Relaxed structures from a DFT study of these cases:
- a Ga vacancy near the interface of amorphous SiO2 on amorphous InGaZnO4
- a Ga vacancy with added H near the interface of amorphous SiO2 on amorphous InGaZnO4

They can include metastable forms and reference structures, such as a clean host or a free molecule. Learned potentials proposed many of the starting structures, and made any amorphous part.

A periodic cell (Ga19In20O150Si35Zn20, charge -1, net moment 2 μB), relaxed in r2SCAN:
244
Lattice="11 0 0 0 11 0 0 0 26.3236" pbc="T T T"
Si 9.363 10.11 0.061
O 7.698 10.061 0.236
O 9.88 0.581 0.281
O 6.846 2.038 0.477
Zn 8.991 2.176 0.632
O 4.684 3.829 0.632
Zn 0.518 5.913 0.57
O 1.558 7.65 0.557
Ga 6.374 0.293 0.704
O 2.112 2.628 0.752
In 5.452 5.909 0.97
O 9.628 6.08 1.066
O 6.829 7.463 1.092
O 10.006 9.058 1.136
O 3.064 10.658 1.085
Zn 3.031 4.065 1.968
In 8.717 7.589 2.088
Ga 0.714 8.797 2.058
In 2.039 1.149 2.237
O 9.233 3.238 2.204
O 1.161 4.955 2.216
O 5.9 0.009 2.434
Zn 4.208 9.708 2.568
O 4.363 5.573 2.735
O 0.724 10.604 2.816
Ga 10.81 3.827 2.894
O 2.342 8.579 3.033
O 6.114 3.086 3.238
O 3.28 2.684 3.342
O 10.675 7.673 3.256
O 0.687 2.325 3.547
Zn 7.956 2.733 3.527
O 3.376 0.071 3.708
Zn 3.582 7.188 3.691
O 8.092 8.771 3.704
Zn 7.319 10.507 3.772
In 5.021 1.436 3.948
Ga 5.64 4.731 3.88
O 7.126 5.851 3.91
O 5.02 8.489 3.933
Zn 0.693 6.208 4.048
O 8.581 0.992 4.203
Ga 1.91 10.004 4.331
O 10.297 4.799 4.436
In 10.661 0.856 4.664
Zn 6.661 7.636 4.65
Ga 2.478 2.403 5.035
O 2.397 6.348 4.969
In 9.753 8.57 5.098
O 6.187 0.171 5.264
O 0.215 9.935 5.298
In 8.434 5.231 5.541
O 1.7 0.856 5.612
O 4.922 4.93 5.574
O 7.359 3.433 5.704
Zn 4.874 9.578 5.715
O 4.225 2.171 5.8
O 2.793 9.182 5.781
O 1.825 3.816 6.03
O 8.39 7.273 6.029
Zn 10.911 3.91 6.203
O 0.157 7.249 6.192
In 7.888 1.285 6.324
O 10.043 2.128 6.259
Ga 3.171 5.08 6.27
Ga 1.934 7.699 6.482
O 6 8.139 6.57
O 8.634 10.022 6.594
Ga 5.812 3.836 6.904
O 9.677 5.004 7.243
In 2.102 10.636 7.346
Ga 4.574 1.304 7.405
O 3.139 6.575 7.407
Ga 7.644 8.604 7.383
O 4.366 10.48 7.447
O 6.204 2.118 7.661
Ga 10.228 6.719 7.731
Zn 5.145 6.812 7.726
O 3.937 4.068 7.799
O 6.481 5.307 7.936
Zn 10.591 1.861 8.115
O 1.582 8.691 8.182
Zn 9.677 10.309 8.278
O 8.656 1.169 8.379
O 2.952 1.447 8.373
O 0.432 0.16 8.464
O 9.148 8.023 8.505
Ga 2.572 3.228 8.658
O 0.715 3.317 8.824
O 0.525 6.184 8.953
O 7.021 9.413 9.034
O 4.545 7.805 9.321
In 2.35 7.158 9.436
In 4.965 9.839 9.415
Ga 7.248 1.39 9.525
Ga 7.3 5.047 9.579
Ga 10.81 4.666 9.749
O 5.49 0.838 9.88
Zn 0.927 9.612 9.977
O 6.929 3.268 10.114
O 9.058 5.088 10.05
O 2.964 10.086 10.195
O 10.026 10.094 10.365
O 3.228 3.005 10.484
In 8.396 8.688 10.502
Zn 5.126 2.721 10.614
O 3.445 5.801 10.568
In 2.764 0.979 10.78
O 6.6 6.301 10.775
Ga 4.885 6.864 10.925
O 8.148 0.945 11.181
O 1.405 8.071 11.238
O 0.71 4.854 11.369
Ga 10.134 0.689 11.483
O 9.957 2.673 11.467
O 9.178 6.956 11.475
Zn 2.74 4.455 11.699
O 0.977 0.997 11.791
In 7.944 2.937 12.1
O 4.55 8.247 12.1
O 7.308 9.134 12.206
O 5.742 2.289 12.391
In 0.135 6.708 12.387
Zn 7.641 6.42 12.595
O 3.509 0.883 12.843
Zn 0.099 3.659 12.773
O 7.301 4.601 13.046
In 2.634 8.608 12.959
Zn 7.785 10.949 12.959
O 9.783 10.735 13.111
O 4.197 5.086 13.223
Si 5.018 1.226 13.437
Ga 5.778 8.904 13.354
O 1.974 3.991 13.54
O 5.877 10.832 13.49
O 10.188 5.236 13.64
O 2.029 6.653 13.561
O 10.33 8.14 13.587
O 1.228 9.999 13.829
In 1.631 1.148 13.895
O 8.172 1.807 13.954
Si 10.614 9.633 14.002
O 10.808 2.297 14.07
Si 2.814 5.316 14.077
O 6.66 7.396 14.134
In 5.702 3.935 14.222
O 4.074 9.005 14.537
O 4.96 2.099 14.776
Si 9.397 2.27 14.912
Si 9.704 5.214 15.185
O 9.077 3.749 15.48
O 8.599 6.34 15.53
Si 6.984 6.571 15.541
O 3.187 5.489 15.63
O 10.158 9.841 15.557
O 6.165 5.22 15.687
O 2.084 1.768 15.761
O 0.014 5.396 16.137
Si 4.02 9.541 16.081
O 9.687 1.334 16.19
O 5.303 10.498 16.25
O 2.669 10.338 16.453
O 7.809 10.617 16.554
Si 9.408 10.8 16.606
O 6.569 7.448 16.85
Si 2.41 0.853 17.024
O 4.319 3.622 17.079
Si 3.52 5.01 17.134
Si 6.425 0.097 17.224
O 4.142 8.363 17.163
O 6.235 1.703 17.376
Si 0.503 5.327 17.663
O 2.049 4.84 17.82
Si 5.268 7.411 17.819
O 3.7 1.277 17.927
Si 4.87 2.388 17.942
O 4.474 6.011 17.987
O 1.196 0.872 18.088
O 9.94 10.565 18.115
O 0.405 6.837 18.27
O 10.539 4.355 18.53
O 6.331 10.5 18.723
Si 10.903 0.555 18.968
O 10.06 1.891 19.322
O 5.797 7.977 19.261
O 5.201 2.907 19.45
O 2.477 7.947 19.54
Si 1.019 7.249 19.693
Si 10.315 3.4 19.812
Si 5.806 9.504 19.858
O 4.255 9.787 20.242
O 0.356 10.885 20.36
O 0.064 8.287 20.483
O 3.074 3.962 20.564
O 1.205 5.92 20.581
Si 4.653 3.715 20.722
O 9.058 3.924 20.711
O 0.62 3.402 20.769
Si 3.261 8.646 20.78
O 5.308 5.193 20.87
Si 1.7 4.516 21.176
O 6.648 9.755 21.205
Si 0.588 9.601 21.29
O 4.024 7.489 21.623
O 2.145 9.38 21.688
Si 5.035 6.298 22.023
O 4.934 2.89 22.082
Si 8.785 3.91 22.306
O 6.481 6.902 22.345
O 7.512 2.979 22.638
O 10.831 9.785 22.685
Si 6.765 10.308 22.737
O 1.87 4.788 22.764
O 8.9 8.017 22.767
O 8.527 5.397 22.93
O 6.06 0.752 22.962
O 10.139 3.434 23.046
O 8.354 10.593 22.977
Si 6.082 2.357 23.082
Si 7.851 6.862 23.163
O 4.38 5.536 23.321
Si 9.422 9.448 23.352
O 6.233 9.198 23.751
Si 2.912 5.17 23.937
O 5.735 2.835 24.597
Si 10.593 3.542 24.599
O 0.768 2.454 24.816
O 2.458 6.514 24.753
O 7.62 6.921 24.775
O 2.968 3.84 24.874
O 9.634 9.395 24.948
O 3.018 1.055 25.146
O 10.944 5.048 25.151
O 2.885 9.27 25.179
O 9.19 3.286 25.406
Si 2.255 2.486 25.466
In 8.738 5.373 25.716
In 6.339 8.525 25.655
Si 2.794 7.74 25.789
O 5.128 10.497 25.911
Si 3.487 10.646 25.853
Si 5.984 3.288 26.138
O 6.871 4.657 26.267
O 4.338 7.453 26.316

A periodic cell (Ga19In20O150Si35Zn20, charge -3), relaxed in r2SCAN:
244
Lattice="11 0 0 0 11 0 0 0 26.3236" pbc="T T T"
Si 9.338 10.038 0.088
O 9.87 0.515 0.221
O 7.674 10.021 0.238
O 6.832 1.982 0.47
Zn 0.527 5.885 0.533
Zn 8.997 2.109 0.619
O 4.665 3.801 0.599
O 1.552 7.624 0.553
Ga 6.341 0.243 0.697
O 2.128 2.491 0.685
In 5.458 5.875 1.024
O 9.64 6.068 1.044
O 3.043 10.583 1.038
O 6.838 7.418 1.075
O 9.977 9.012 1.177
Zn 3.014 3.996 1.905
O 1.19 4.81 2.014
O 9.228 3.208 2.146
In 8.701 7.513 2.143
Ga 0.675 8.742 2.121
In 2.023 1.075 2.217
O 5.862 10.947 2.411
Zn 4.168 9.633 2.564
O 4.317 5.523 2.728
Ga 10.841 3.8 2.8
O 0.696 10.562 2.809
O 2.31 8.546 3.052
O 6.088 3.052 3.158
O 3.257 2.612 3.267
O 10.63 7.618 3.297
O 0.661 2.274 3.495
Zn 7.941 2.72 3.486
O 3.363 0.012 3.68
Zn 3.52 7.129 3.716
O 8.065 8.756 3.683
O 7.086 5.832 3.764
Zn 7.304 10.482 3.765
In 5.005 1.399 3.903
Ga 5.615 4.675 3.862
O 4.975 8.427 3.917
O 8.553 0.978 4.15
O 10.283 4.747 4.31
Zn 0.538 6.247 4.369
Ga 1.889 9.987 4.374
In 10.63 0.808 4.63
Zn 6.617 7.61 4.639
Ga 2.45 2.356 4.976
O 2.35 6.326 5.002
O 6.164 0.155 5.227
In 9.685 8.541 5.179
O 0.166 9.889 5.271
In 8.419 5.218 5.382
O 4.896 4.926 5.538
O 1.689 0.792 5.558
O 7.314 3.439 5.598
O 4.194 2.156 5.712
Zn 4.832 9.569 5.716
O 2.755 9.148 5.82
O 1.797 3.788 5.923
O 8.235 7.238 5.929
Zn 10.901 3.809 6.138
O 10.018 2.048 6.233
In 7.862 1.28 6.305
Ga 3.136 5.055 6.27
O 0.085 7.194 6.252
O 8.564 10.005 6.543
Ga 1.859 7.683 6.575
O 5.923 8.143 6.567
Ga 5.81 3.887 6.887
O 9.653 4.932 6.984
Ga 4.541 1.371 7.351
O 3.12 6.548 7.422
Ga 7.573 8.587 7.363
O 4.385 10.534 7.423
In 2.129 10.63 7.393
O 6.185 2.167 7.596
O 3.88 4.021 7.746
Zn 5.078 6.852 7.773
O 6.394 5.343 7.938
Ga 10.082 6.477 7.925
Zn 10.58 1.837 8.133
O 1.615 8.657 8.23
Zn 9.66 10.198 8.234
O 2.921 1.476 8.29
O 0.383 0.1 8.394
O 8.65 1.144 8.351
O 9.126 8.031 8.399
Ga 2.512 3.228 8.665
O 0.67 3.298 8.832
O 0.574 6.037 8.929
O 7.002 9.387 9.009
O 4.515 7.904 9.345
O 9.119 5.439 9.439
In 4.973 9.93 9.413
Ga 7.349 5.119 9.525
In 2.326 7.037 9.489
Ga 7.335 1.448 9.559
O 5.604 0.888 9.892
Zn 0.951 9.545 9.931
Ga 10.722 4.569 9.96
O 6.964 3.34 10.102
O 2.949 10.232 10.113
O 10.003 9.921 10.28
O 3.228 2.998 10.464
O 3.646 5.758 10.479
In 8.313 8.528 10.478
Zn 5.136 2.73 10.602
O 6.699 6.443 10.733
In 2.585 1.035 10.866
Ga 4.94 6.961 10.918
O 8.322 1.035 11.196
O 9.852 3.41 11.213
O 1.495 8.099 11.232
Ga 10.119 0.414 11.396
O 0.889 5.053 11.388
O 0.702 1.262 11.548
Zn 2.779 4.519 11.638
O 9.225 7.254 11.79
In 8.027 3.016 12.072
O 7.129 9.293 12.06
O 4.453 8.206 12.196
O 5.811 2.324 12.388
In 0.132 6.809 12.388
Zn 7.742 6.45 12.623
Zn 0.048 3.78 12.733
O 3.463 1.121 12.845
Zn 7.746 10.985 12.903
O 7.335 4.66 13.053
In 2.503 8.557 13.138
O 9.779 10.562 13.059
O 4.21 4.955 13.181
Ga 5.738 8.967 13.294
Si 5.003 1.313 13.419
O 2.105 6.487 13.53
O 5.8 10.893 13.526
O 1.997 3.825 13.658
O 10.213 5.369 13.694
O 0.354 8.393 13.763
O 8.186 1.828 13.931
O 1.346 10.635 13.92
In 1.797 1.685 14.145
O 10.769 2.344 14.052
Si 2.86 5.176 14.073
Si 10.895 9.905 14.063
In 5.77 3.971 14.205
O 6.675 7.518 14.153
O 3.974 9.062 14.603
O 4.93 2.173 14.777
Si 9.394 2.324 14.902
Si 9.692 5.274 15.206
O 9.043 3.808 15.466
Si 6.974 6.658 15.53
O 3.26 5.38 15.623
O 8.597 6.417 15.563
O 10.215 9.938 15.553
O 6.163 5.3 15.668
O 2.056 1.98 16.14
Si 3.992 9.611 16.128
O 9.643 1.416 16.223
O 10.998 5.419 16.177
O 5.313 10.522 16.282
O 2.687 10.456 16.56
O 7.84 10.607 16.567
Si 9.432 10.865 16.6
O 6.55 7.509 16.864
Si 3.558 4.987 17.146
Si 6.46 0.089 17.237
Si 2.448 0.919 17.245
O 4.392 3.622 17.199
O 4.12 8.428 17.218
O 6.294 1.698 17.416
Si 0.532 5.335 17.674
O 2.076 4.848 17.825
Si 5.249 7.449 17.823
Si 4.957 2.385 18.035
O 4.466 6.045 17.981
O 3.788 1.279 18.112
O 9.977 10.596 18.104
O 0.447 6.843 18.299
O 1.301 0.801 18.383
O 10.566 4.365 18.546
O 6.375 10.485 18.739
Si 10.883 0.535 19.058
O 10.049 1.895 19.331
O 5.786 7.974 19.287
O 5.342 2.909 19.531
O 2.514 7.979 19.568
Si 1.081 7.233 19.715
Si 10.319 3.402 19.809
Si 5.839 9.5 19.876
O 4.3 9.813 20.294
O 3.085 3.837 20.544
O 0.112 8.225 20.548
O 0.142 10.84 20.491
O 1.317 5.886 20.558
O 9.053 3.929 20.689
O 0.616 3.392 20.775
Si 4.671 3.688 20.759
Si 3.28 8.687 20.811
O 5.231 5.205 20.893
Si 1.741 4.463 21.161
O 6.702 9.735 21.213
Si 0.567 9.563 21.356
O 4.004 7.522 21.684
O 2.153 9.459 21.674
O 4.929 2.878 22.13
Si 5.004 6.308 22.054
Si 8.777 3.882 22.281
O 6.467 6.885 22.336
O 7.512 2.937 22.593
O 1.909 4.749 22.743
Si 6.81 10.277 22.75
O 8.888 7.964 22.767
O 10.875 9.654 22.793
O 8.502 5.359 22.899
O 6.095 0.72 22.965
O 10.124 3.391 23.013
O 8.403 10.549 22.996
Si 6.099 2.325 23.095
Si 7.831 6.816 23.165
O 4.383 5.532 23.356
Si 9.425 9.367 23.399
O 6.276 9.163 23.754
Si 2.92 5.108 23.952
O 5.775 2.817 24.602
Si 10.573 3.496 24.571
O 0.755 2.408 24.76
O 2.976 3.743 24.827
O 2.442 6.427 24.788
O 7.593 6.849 24.769
O 9.586 9.272 24.991
O 2.996 0.957 25.056
O 10.911 5.008 25.101
O 2.894 9.188 25.133
Si 2.245 2.389 25.411
O 9.175 3.225 25.377
In 8.732 5.317 25.74
In 6.331 8.475 25.664
Si 2.789 7.682 25.8
Si 3.473 10.573 25.813
O 5.117 10.449 25.871
Si 5.986 3.252 26.158
O 6.879 4.61 26.318
O 4.339 7.4 26.313

A periodic cell (Ga19In20O150Si35Zn20, charge -2, net moment 1 μB), relaxed in r2SCAN:
244
Lattice="11 0 0 0 11 0 0 0 26.3236" pbc="T T T"
Si 9.333 10.065 0.092
O 7.67 10.029 0.25
O 9.857 0.54 0.263
O 6.835 1.995 0.481
Zn 8.977 2.137 0.642
O 4.666 3.795 0.612
Zn 0.502 5.89 0.578
O 1.536 7.625 0.554
Ga 6.343 0.256 0.699
O 2.096 2.578 0.727
In 5.428 5.88 0.97
O 9.611 6.059 1.056
O 6.805 7.429 1.073
O 3.041 10.62 1.06
O 9.972 9.026 1.175
Zn 2.988 4.029 1.952
In 8.679 7.535 2.107
Ga 0.674 8.758 2.095
In 2.007 1.102 2.223
O 9.195 3.22 2.195
O 1.134 4.9 2.185
O 5.865 10.96 2.417
Zn 4.169 9.657 2.554
O 4.298 5.538 2.701
O 0.694 10.57 2.814
Ga 10.789 3.786 2.874
O 2.307 8.55 3.039
O 6.077 3.05 3.176
O 3.241 2.628 3.294
O 10.636 7.614 3.273
O 0.642 2.272 3.519
Zn 7.921 2.715 3.542
O 3.357 0.025 3.687
Zn 3.534 7.149 3.696
O 8.066 8.75 3.681
Ga 5.591 4.687 3.827
O 7.069 5.828 3.791
Zn 7.301 10.479 3.763
In 4.998 1.398 3.903
O 4.979 8.444 3.903
Zn 0.631 6.179 4.138
O 8.554 0.966 4.183
O 10.266 4.746 4.419
Ga 1.888 9.985 4.356
Zn 6.618 7.609 4.62
In 10.629 0.801 4.657
Ga 2.453 2.35 5.002
O 2.355 6.331 4.978
In 9.709 8.516 5.13
O 6.159 0.145 5.233
O 0.176 9.875 5.278
In 8.38 5.217 5.423
O 4.875 4.9 5.511
O 1.684 0.791 5.572
O 7.337 3.417 5.618
O 4.208 2.153 5.73
Zn 4.841 9.559 5.699
O 2.764 9.144 5.798
O 1.783 3.793 5.924
O 8.274 7.228 5.935
Zn 10.89 3.8 6.193
O 0.104 7.186 6.245
In 7.864 1.242 6.319
O 10.022 2.051 6.267
Ga 3.13 5.041 6.253
Ga 1.886 7.668 6.524
O 5.936 8.116 6.539
O 8.572 9.981 6.543
Ga 5.762 3.829 6.848
O 9.646 4.974 7.093
Ga 4.553 1.317 7.35
O 3.112 6.525 7.407
Ga 7.576 8.569 7.353
O 4.384 10.487 7.424
In 2.125 10.604 7.379
O 6.19 2.13 7.596
O 3.882 4.008 7.737
Zn 5.077 6.832 7.736
Ga 10.202 6.609 7.847
O 6.38 5.306 7.871
Zn 10.596 1.798 8.163
O 1.618 8.624 8.208
Zn 9.65 10.18 8.233
O 2.927 1.442 8.271
O 0.384 0.059 8.396
O 8.657 1.113 8.362
O 9.114 7.998 8.412
Ga 2.536 3.187 8.662
O 0.685 3.312 8.775
O 0.529 6.079 8.999
O 6.994 9.351 9.006
O 9.081 5.207 9.228
O 4.52 7.874 9.322
In 4.96 9.901 9.417
Ga 7.324 1.421 9.55
Ga 7.257 5.053 9.478
In 2.357 7.026 9.476
O 5.604 0.846 9.889
Ga 10.788 4.548 9.943
Zn 0.953 9.517 9.912
O 6.926 3.303 10.094
O 2.941 10.215 10.134
O 9.994 9.868 10.272
O 3.674 5.722 10.45
O 3.211 2.953 10.464
In 8.307 8.497 10.474
Zn 5.11 2.664 10.606
O 6.72 6.403 10.675
In 2.538 1.001 10.916
Ga 4.962 6.929 10.894
O 8.319 1.036 11.187
O 9.793 3.556 11.212
O 1.519 8.07 11.213
Ga 10.095 0.368 11.371
O 0.609 1.325 11.386
O 0.945 5.004 11.385
Zn 2.834 4.495 11.644
O 9.254 7.062 11.61
In 8.001 2.999 12.071
O 7.194 9.24 12.099
O 4.488 8.181 12.168
O 5.8 2.303 12.387
In 0.161 6.787 12.366
Zn 7.785 6.414 12.624
Zn 0.051 3.781 12.732
O 3.443 1.123 12.862
Zn 7.75 10.978 12.918
O 7.303 4.643 13.039
O 9.775 10.549 13.04
In 2.53 8.538 13.117
O 4.194 4.922 13.18
Ga 5.758 8.932 13.297
Si 4.995 1.29 13.416
O 2.111 6.481 13.525
O 5.796 10.869 13.481
O 1.979 3.821 13.714
O 10.224 5.387 13.689
O 0.37 8.41 13.705
O 8.19 1.816 13.921
O 1.342 10.675 13.871
O 10.775 2.32 14.003
Si 10.909 9.917 14.04
Si 2.854 5.169 14.089
O 6.695 7.471 14.132
In 1.821 1.705 14.233
In 5.759 3.95 14.223
O 3.998 9.052 14.58
O 4.923 2.143 14.778
Si 9.411 2.313 14.879
Si 9.715 5.273 15.207
O 9.069 3.801 15.434
Si 6.987 6.633 15.531
O 10.24 9.933 15.533
O 3.284 5.393 15.625
O 8.611 6.406 15.564
O 6.186 5.27 15.675
Si 4.016 9.611 16.109
O 9.681 1.41 16.195
O 2.024 1.994 16.219
O 0.016 5.414 16.177
O 5.346 10.511 16.257
O 2.718 10.479 16.516
O 7.864 10.62 16.541
Si 9.457 10.864 16.584
O 6.549 7.504 16.842
Si 6.483 0.091 17.221
O 4.396 3.615 17.19
Si 3.567 4.985 17.152
O 4.126 8.429 17.199
Si 2.467 0.903 17.282
O 6.308 1.7 17.401
Si 0.543 5.34 17.682
O 2.086 4.845 17.823
Si 5.254 7.452 17.815
Si 4.976 2.388 18.036
O 4.478 6.045 17.979
O 3.819 1.267 18.122
O 9.995 10.597 18.087
O 0.466 6.85 18.296
O 1.344 0.724 18.433
O 10.57 4.38 18.556
O 6.402 10.483 18.72
Si 10.893 0.521 19.067
O 10.082 1.901 19.304
O 5.796 7.982 19.271
O 5.363 2.928 19.523
O 2.53 7.992 19.562
Si 1.103 7.237 19.714
Si 10.331 3.403 19.811
Si 5.855 9.508 19.861
O 4.316 9.831 20.271
O 3.095 3.82 20.542
O 1.35 5.883 20.544
O 0.092 10.832 20.509
O 0.132 8.217 20.559
O 9.066 3.916 20.704
O 0.625 3.393 20.779
Si 4.685 3.702 20.753
Si 3.292 8.713 20.801
O 5.217 5.228 20.887
Si 1.756 4.46 21.156
O 6.714 9.74 21.201
Si 0.571 9.564 21.362
O 4.016 7.556 21.685
O 2.164 9.495 21.654
O 4.958 2.902 22.127
Si 5.005 6.33 22.051
Si 8.795 3.89 22.298
O 6.475 6.892 22.332
O 7.537 2.943 22.628
O 1.918 4.75 22.739
Si 6.822 10.289 22.735
O 8.897 7.974 22.777
O 10.897 9.644 22.809
O 8.51 5.368 22.918
O 6.105 0.73 22.951
O 10.146 3.42 23.039
O 8.417 10.56 22.982
Si 6.113 2.332 23.095
Si 7.836 6.83 23.164
O 4.384 5.562 23.359
Si 9.437 9.381 23.399
O 6.283 9.182 23.747
Si 2.914 5.146 23.945
O 5.765 2.805 24.606
Si 10.585 3.511 24.598
O 0.765 2.424 24.791
O 2.421 6.48 24.752
O 7.59 6.87 24.771
O 2.967 3.805 24.863
O 9.587 9.309 24.995
O 3.009 1.018 25.115
O 10.931 5.016 25.148
O 2.864 9.233 25.156
Si 2.248 2.448 25.448
O 9.183 3.242 25.4
In 8.724 5.332 25.722
In 6.324 8.494 25.652
Si 2.767 7.71 25.786
Si 3.467 10.609 25.832
O 5.109 10.462 25.884
Si 5.982 3.254 26.154
O 6.869 4.62 26.297
O 4.316 7.421 26.297

A periodic cell (Ga19In20O150Si35Zn20, charge +3, net moment 2 μB), relaxed in r2SCAN:
244
Lattice="11 0 0 0 11 0 0 0 26.3236" pbc="T T T"
Si 9.347 10.113 0.104
O 7.648 9.996 0.187
O 4.65 10.284 0.344
O 6.725 1.911 0.378
O 9.794 0.556 0.564
Zn 8.864 2.162 0.583
O 4.661 3.78 0.581
Zn 0.491 5.767 0.584
O 1.578 7.453 0.56
Ga 6.303 0.179 0.74
O 2.084 2.533 0.729
O 1.958 10.396 0.816
In 5.478 5.813 0.953
O 9.597 5.976 1.065
O 10.033 9.022 1.137
O 6.767 7.45 1.182
Zn 3.045 3.91 1.897
Ga 0.881 8.799 1.858
In 8.744 7.561 1.991
In 1.79 1.036 2.161
O 9.182 3.141 2.231
O 1.092 4.775 2.276
Zn 4.511 9.517 2.446
O 6.1 10.927 2.533
O 4.362 5.458 2.709
O 2.538 8.511 2.859
Ga 10.735 3.672 2.978
O 6.105 2.943 3.241
O 10.843 7.55 3.167
O 0.658 10.379 3.161
O 3.214 2.605 3.345
O 3.435 10.986 3.25
Zn 7.918 2.458 3.45
O 0.628 2.166 3.644
Zn 3.607 7.065 3.622
Ga 5.598 4.588 3.833
O 8.161 8.579 3.779
In 4.973 1.305 3.872
Zn 0.786 6.004 3.886
Zn 7.33 10.32 3.941
O 7.09 5.692 3.985
O 5.058 8.363 3.995
Ga 2.197 9.911 4.16
O 8.551 0.831 4.308
O 10.302 4.617 4.6
Zn 6.68 7.48 4.641
In 10.635 0.588 4.737
O 2.426 6.194 4.932
In 9.938 8.213 4.942
Ga 2.388 2.271 4.971
O 6.007 0.024 5.323
O 1.813 0.561 5.437
O 4.862 4.735 5.524
In 8.375 5.06 5.528
O 2.738 9.026 5.686
O 4.179 2.039 5.763
O 7.301 3.24 5.787
Zn 4.911 9.321 5.803
O 10.867 9.787 5.847
O 1.835 3.577 6.239
Ga 3.155 4.958 6.214
O 0.229 6.949 6.213
O 8.591 7.097 6.17
Zn 10.831 3.67 6.342
In 7.847 1.21 6.38
O 10.081 1.87 6.364
Ga 1.961 7.526 6.456
O 6.08 7.873 6.62
Ga 5.664 3.563 6.791
O 8.278 10.204 6.921
Ga 4.511 0.91 7.188
In 1.999 10.452 7.261
O 3.189 6.415 7.399
O 9.384 4.779 7.467
Ga 7.605 8.559 7.475
O 4.305 10.132 7.556
O 6 1.83 7.698
Ga 10.123 6.59 7.676
Zn 10.053 9.839 7.654
O 3.949 3.911 7.839
Zn 5.263 6.622 7.896
O 6.489 4.894 7.977
O 2.909 1.199 8.23
O 1.643 8.54 8.169
Zn 10.361 1.635 8.319
Ga 2.4 2.966 8.347
O 9.295 8.098 8.448
O 8.387 2.005 8.473
O 0.346 10.981 8.501
O 0.593 3.154 8.743
Ga 8.034 3.97 8.741
O 0.423 6.022 8.945
O 6.928 9.073 9.178
In 2.39 6.89 9.379
Ga 6.804 1.465 9.46
O 4.505 7.553 9.494
In 4.909 9.58 9.639
Zn 4.862 4.019 9.665
Ga 10.886 4.499 9.854
Zn 0.995 9.504 9.925
O 6.619 3.24 10.057
O 5.39 0.542 10.159
O 3.136 3.001 10.194
O 9.133 4.133 10.249
O 3.746 5.478 10.542
In 8.509 8.777 10.462
O 2.873 10.034 10.579
In 3.063 1.035 10.672
O 10.253 9.91 10.673
O 1.57 7.896 11.083
O 8.532 1.179 11.213
O 7.075 5.539 11.335
O 6.653 6.833 11.335
O 0.76 4.86 11.44
Ga 4.745 6.803 11.395
Ga 10.31 0.523 11.545
Zn 2.65 4.245 11.566
O 9.25 7.193 11.577
O 1 1.263 11.668
In 7.831 3.064 11.876
O 4.726 8.58 11.985
In 0.216 6.881 12.304
O 7.546 9.387 12.36
O 7.565 5.181 12.513
O 5.762 2.781 12.648
In 2.738 9 12.67
O 3.57 1.09 12.755
Zn 7.922 0.281 12.996
O 4.53 5.874 13.132
Zn 0.511 4.104 13.266
Zn 8.488 7.864 13.264
O 9.876 10.929 13.301
O 6.002 0.15 13.377
Si 5.044 1.48 13.394
Ga 5.827 9.223 13.398
O 2.469 4.381 13.508
O 2.136 7.073 13.536
O 10.31 5.534 13.687
O 10.375 8.306 13.675
In 1.647 1.269 13.771
O 8.247 2.188 13.804
O 1.297 10.139 13.761
O 10.864 2.499 13.941
Si 3.1 5.853 13.941
Si 10.721 9.796 14.131
O 6.842 7.906 14.352
O 4.155 9.313 14.43
In 5.316 4.03 14.496
Si 9.479 2.51 14.831
O 4.758 2.11 14.851
O 6.564 5.324 15.232
Si 9.813 5.468 15.231
O 9.205 3.985 15.444
O 3.527 5.738 15.508
O 8.737 6.651 15.499
Si 7.099 6.779 15.538
O 2.064 1.933 15.643
O 10.301 9.976 15.674
O 9.666 1.482 16.049
Si 4.106 9.728 16.028
O 0.127 5.62 16.14
O 5.424 10.613 16.277
O 2.777 10.556 16.41
O 7.888 10.726 16.642
Si 9.476 10.985 16.641
Si 2.46 1.07 16.95
O 4.572 3.875 16.86
O 6.598 7.349 16.95
O 4.208 8.455 17.006
Si 3.623 5.195 17.053
Si 6.5 0.228 17.301
O 6.323 1.849 17.339
O 2.151 4.878 17.617
Si 0.626 5.463 17.661
O 3.736 1.606 17.798
Si 4.983 2.617 17.845
Si 5.261 7.553 17.845
O 1.251 1.097 18.008
O 4.452 6.162 18.03
O 10.029 10.77 18.129
O 0.616 6.951 18.284
O 10.644 4.493 18.493
O 6.325 10.702 18.821
Si 0.011 0.742 18.97
O 5.763 8.178 19.249
O 10.112 2.044 19.3
O 5.266 3.221 19.311
O 2.584 8.035 19.664
Si 10.384 3.549 19.787
Si 1.105 7.375 19.756
Si 5.794 9.666 19.941
O 0.532 0.048 20.317
O 0.113 8.45 20.443
O 4.253 9.942 20.361
O 3.139 4.207 20.451
Si 4.71 3.935 20.644
O 0.707 3.49 20.706
O 9.143 4.098 20.689
O 1.188 6.044 20.662
O 5.38 5.394 20.895
Si 3.294 8.774 20.927
Si 1.753 4.618 21.146
Si 0.61 9.759 21.28
O 6.625 9.77 21.317
O 4.075 7.636 21.787
O 2.127 9.479 21.793
O 4.965 3.016 21.947
Si 5.063 6.405 22.12
Si 8.828 3.97 22.27
O 7.531 3.053 22.53
O 6.493 7.011 22.533
O 10.722 9.995 22.587
O 1.923 4.717 22.743
Si 6.663 10.386 22.838
O 6.004 0.862 22.887
O 8.933 8.087 22.866
Si 6.086 2.461 22.968
O 10.159 3.417 23.005
O 8.576 5.429 22.995
Si 7.919 6.899 23.236
O 8.239 10.626 23.156
O 4.409 5.519 23.345
Si 9.416 9.559 23.387
Si 2.962 5.022 23.924
O 5.986 9.447 23.961
O 5.752 2.938 24.493
Si 10.582 3.422 24.568
O 0.736 2.312 24.799
O 2.992 3.643 24.799
O 2.443 6.29 24.807
O 7.689 6.936 24.861
O 9.756 9.547 24.968
O 2.864 9.054 25.137
O 2.996 0.888 25.213
O 10.935 4.902 25.191
O 9.145 3.166 25.329
Si 2.231 2.342 25.43
In 8.754 5.267 25.672
In 6.297 8.408 25.66
Si 2.799 7.54 25.768
Si 3.102 10.438 25.972
Si 5.95 3.234 26.064
O 6.905 4.553 26.318
O 4.36 7.303 26.279
